Relaxed surfaces of Mg2SnSiN4 (I-42m)

Miller indices refer to the conventional cell with roughly a = 4.5 Å, c = 9.6 Å. A slab's termination, or an adsorbate's site, needn't be the most stable one. Unless it was free, the lattice is the bulk crystal's, which may come from another functional.

A (102) slab (14 Mg, 28 N, 7 Si and 7 Sn atoms), relaxed in r2SCAN:
56
Lattice="4.5114 0 0 0 13.0891 0 0 0 24.4752" pbc="T T F"
N 3.348 6.723 7.18
Mg 2.336 1.761 7.363
Mg 2.304 8.37 7.372
N 3.213 10.143 7.398
N 3.112 13.07 7.392
N 3.569 3.337 7.465
Sn 2.458 5.023 7.501
Si 2.457 11.618 7.715
Mg 0.001 0.208 8.851
N 1.011 1.995 8.912
Si 0.009 3.427 8.932
Mg 4.491 6.726 8.909
N 1.184 11.617 8.869
N 0.967 4.907 8.951
Sn 4.492 9.953 9.016
N 1.242 8.333 9.14
N 3.516 3.539 10.398
Sn 2.267 1.867 10.571
Mg 2.239 5.16 10.607
N 3.235 6.967 10.575
Si 2.236 8.42 10.616
N 3.216 9.884 10.668
Mg 2.245 11.712 10.663
N 3.541 0.226 10.761
N 1.239 8.513 12.069
Si 0.001 0.325 12.238
N 0.989 1.789 12.221
Mg 4.5 3.594 12.209
Sn 4.482 6.87 12.238
Mg 4.5 10.145 12.266
N 0.989 11.95 12.254
N 1.239 5.226 12.407
N 3.541 0.424 13.714
Mg 2.245 2.027 13.812
N 3.216 3.855 13.808
Si 2.236 5.319 13.859
N 3.235 6.772 13.9
Mg 2.239 8.579 13.869
Sn 2.267 11.873 13.904
N 3.516 10.2 14.077
N 1.242 5.406 15.335
Sn 4.492 3.786 15.459
N 0.967 8.832 15.524
Si 0.009 10.312 15.543
Mg 0.001 0.442 15.624
N 1.184 2.122 15.607
Mg 4.491 7.013 15.566
N 1.011 11.744 15.563
Si 2.457 2.121 16.76
Sn 2.458 8.716 16.974
N 3.569 10.402 17.01
N 3.112 0.669 17.083
N 3.213 3.596 17.077
Mg 2.304 5.369 17.103
Mg 2.336 11.978 17.112
N 3.348 7.016 17.295

A (110) slab (8 Mg, 16 N, 4 Si and 4 Sn atoms), relaxed in r2SCAN with the first 16 atoms held:
32
Lattice="5.7145 0 0 -2.1529 5.2934 0 0 0 25.679" pbc="T T F"
N 4.822 0.6 10.35
Mg 2.857 0 10.544
Mg -1.076 2.647 10.544
N 0.889 3.247 10.738
Sn 0 0 12.139
N 1.891 0.884 12.139
Si 1.781 2.647 12.139
N 3.455 3.209 12.139
N 0.889 3.247 13.54
Mg 2.857 0 13.734
Mg -1.076 2.647 13.734
N 4.822 0.6 13.928
Si 0 0 15.329
N 1.674 0.562 15.329
Sn 1.781 2.647 15.329
N 3.671 3.531 15.329
N 0.851 3.272 7.212
Mg -1.003 2.62 7.425
Mg 0.756 5.235 7.425
N 4.775 0.632 7.588
Si 5.695 0.013 8.899
N 1.662 0.577 8.913
Sn 1.758 2.662 8.905
N 3.653 3.537 8.913
N 4.8 0.615 16.713
Mg -1.077 2.651 16.98
Mg 0.7 5.292 16.98
N 0.877 3.255 17.16
Si 1.974 2.516 18.248
Sn 5.647 0.045 18.567
N 1.826 0.889 18.581
N 3.426 3.267 18.581

A (112) slab (8 Mg, 16 N, 4 Si and 4 Sn atoms), relaxed in r2SCAN with the first 16 atoms held:
32
Lattice="5.7145 0 0 0 6.38 0 0 0 23.1441" pbc="T T F"
Si 3.934 0 9.807
Mg 1.076 1.595 9.807
Sn 3.934 3.19 9.807
Mg 1.076 4.785 9.807
N 2.259 0 10.369
N 4.826 1.401 10.407
N 4.826 4.979 10.407
N 2.043 3.19 10.691
Sn 2.153 0 12.453
Mg 5.01 1.595 12.453
Si 2.153 3.19 12.453
Mg 5.01 4.785 12.453
N 0.479 3.19 13.016
N 3.045 1.789 13.054
N 3.045 4.591 13.054
N 0.262 0 13.337
Sn 5.613 0 6.734
Mg 2.956 1.597 7.318
Mg 2.956 4.783 7.318
Si 0.139 3.19 7.384
N 4.165 3.19 7.482
N 0.976 1.746 7.606
N 0.976 4.634 7.606
N 3.897 0 8.027
Si 0.37 0 15.106
Sn 0.378 3.19 15.187
Mg 3.203 1.543 15.285
Mg 3.203 4.837 15.285
N 4.443 0 15.494
N 1.245 1.394 15.6
N 1.245 4.986 15.6
N 4.187 3.19 15.696

A (112) slab (8 Mg, 16 N, 4 Si and 4 Sn atoms), relaxed in r2SCAN with the first 16 atoms held:
32
Lattice="5.7145 0 0 0 6.38 0 0 0 23.1441" pbc="T T F"
Si 3.934 0 9.807
Mg 1.076 1.595 9.807
Sn 3.934 3.19 9.807
Mg 1.076 4.785 9.807
N 2.259 0 10.369
N 4.826 1.401 10.407
N 4.826 4.979 10.407
N 2.043 3.19 10.691
Sn 2.153 0 12.453
Mg 5.01 1.595 12.453
Si 2.153 3.19 12.453
Mg 5.01 4.785 12.453
N 0.479 3.19 13.016
N 3.045 1.789 13.054
N 3.045 4.591 13.054
N 0.262 0 13.337
Sn 5.602 0 6.719
Mg 2.932 1.571 7.265
Mg 2.932 4.809 7.265
Si 0.105 3.19 7.467
N 0.952 1.751 7.613
N 4.12 3.19 7.558
N 0.952 4.629 7.613
N 3.886 0 8.034
Si 0.365 0 15.107
Sn 0.369 3.19 15.182
Mg 3.194 1.544 15.287
Mg 3.194 4.836 15.287
N 4.434 0 15.482
N 1.237 1.395 15.602
N 1.237 4.985 15.602
N 4.177 3.19 15.695

A (111) slab (28 Mg, 56 N, 14 Si and 14 Sn atoms), relaxed in r2SCAN with the first 42 atoms held:
112
Lattice="10.5009 0 0 3.8763 12.157 0 0 0 24.9023" pbc="T T F"
N 3.736 2.157 10.78
N 5.674 8.236 10.78
Si 9.532 0.309 10.939
Sn 10.501 3.348 10.939
Si 11.47 6.388 10.939
Sn 12.439 9.427 10.939
N 0.427 1.334 11.282
N 1.514 4.743 11.282
N 2.366 7.413 11.282
N 3.453 10.822 11.282
Mg 7.391 2.666 11.695
Mg 8.36 5.705 11.695
Mg 9.329 8.744 11.695
Mg 10.298 11.783 11.695
N 8.135 0.754 11.925
N 10.073 6.833 11.925
N 8.987 3.831 12.292
N 10.925 9.91 12.292
Si 4.281 1.983 12.451
Sn 5.25 5.022 12.451
Si 6.22 8.062 12.451
Sn 7.189 11.101 12.451
N 4.827 0.339 12.794
N 5.678 3.008 12.794
N 6.765 6.417 12.794
N 7.616 9.087 12.794
Mg 1.172 1.301 13.207
Mg 2.141 4.34 13.207
Mg 3.11 7.379 13.207
Mg 4.079 10.418 13.207
N 2.885 2.428 13.436
N 4.823 8.507 13.436
N 3.736 5.505 13.804
N 5.674 11.584 13.804
Sn 8.563 0.618 13.963
Si 9.532 3.657 13.963
Sn 10.501 6.697 13.963
Si 11.47 9.736 13.963
N 10.077 2.013 14.306
N 10.928 4.683 14.306
N 12.015 8.091 14.306
N 12.867 10.761 14.306
Mg 4.289 3.689 7.228
Mg 3.169 0.589 7.27
N 4.713 1.738 7.423
N 6.888 9.662 7.381
Sn 12.261 6.182 7.57
Sn 14.11 12.153 7.584
N 5.801 4.823 7.743
N 7.435 10.623 7.796
N 1.475 1.298 8.126
N 2.404 4.089 8.089
Si 1.178 2.957 8.208
N 3.338 7.436 8.203
Si 3.056 9.061 8.241
N 4.228 10.233 8.216
Mg 8.421 2.343 8.736
N 10.137 3.452 8.781
Mg 9.39 5.361 8.76
Mg 10.379 8.371 8.834
N 11.985 9.572 8.811
Mg 11.329 11.472 8.772
N 8.974 0.502 9.286
N 10.928 6.519 9.278
Sn 7.072 7.783 9.276
Sn 5.223 1.722 9.364
Si 6.255 4.727 9.362
Si 8.248 10.719 9.594
N 6.825 3.056 9.718
N 7.665 5.78 9.705
N 8.738 9.094 9.738
N 9.569 11.805 9.674
Mg 4.095 7.019 10.093
Mg 5.053 10.114 10.115
Mg 2.142 0.966 10.184
Mg 3.153 4.075 10.153
N 4.874 5.145 10.404
N 6.801 11.225 10.368
Mg 6.395 3.007 14.754
Mg 7.35 6.003 14.752
Mg 8.336 9.084 14.761
Mg 9.292 12.081 14.762
N 8.12 4.107 14.877
N 10.059 10.186 14.88
N 6.997 1.118 15.307
N 8.935 7.195 15.308
Si 4.175 5.365 15.45
Si 6.115 11.443 15.455
Sn 3.311 2.293 15.574
Sn 5.251 8.37 15.572
N 3.692 0.242 15.88
N 4.807 3.744 15.882
N 5.628 6.32 15.883
N 6.747 9.823 15.881
Mg 10.666 1.614 16.407
Mg 11.637 4.663 16.405
N 2.82 5.797 16.371
Mg 12.604 7.695 16.405
Mg 13.577 10.746 16.403
N 4.762 11.874 16.374
N 1.743 2.791 16.676
N 3.681 8.873 16.671
Si 7.845 0.847 16.782
Si 9.783 6.925 16.782
Sn 8.408 4.015 17.021
Sn 10.345 10.094 17.025
N 8.863 2.032 17.346
Mg 5.762 4.859 17.325
N 9.927 5.369 17.347
N 10.8 8.11 17.347
Mg 7.698 10.939 17.328
N 11.865 11.449 17.347
